Relaxed crystal structures

Cs4BaV6O18 (R3c), relaxed in r2SCAN+U:
{"group": "R3c", "cell": {"a": 13.994, "c": 19.902}, "sites": [["Cs", "6a", 0, 0, 0], ["Cs", "18b", 0.0098, 0.4146, 0.006], ["Ba", "6a", 0, 0, 0.2307], ["V", "18b", 0.0569, 0.2426, 0.1416], ["V", "18b", 0.1286, 0.4049, 0.5328], ["O", "18b", 0.0076, 0.3363, 0.8241], ["O", "18b", 0.0307, 0.5151, 0.7393], ["O", "18b", 0.0283, 0.2077, 0.9228], ["O", "18b", 0.0989, 0.5471, 0.376], ["O", "18b", 0.1532, 0.0386, 0.1247], ["O", "18b", 0.1891, 0.0838, 0.8115]]}
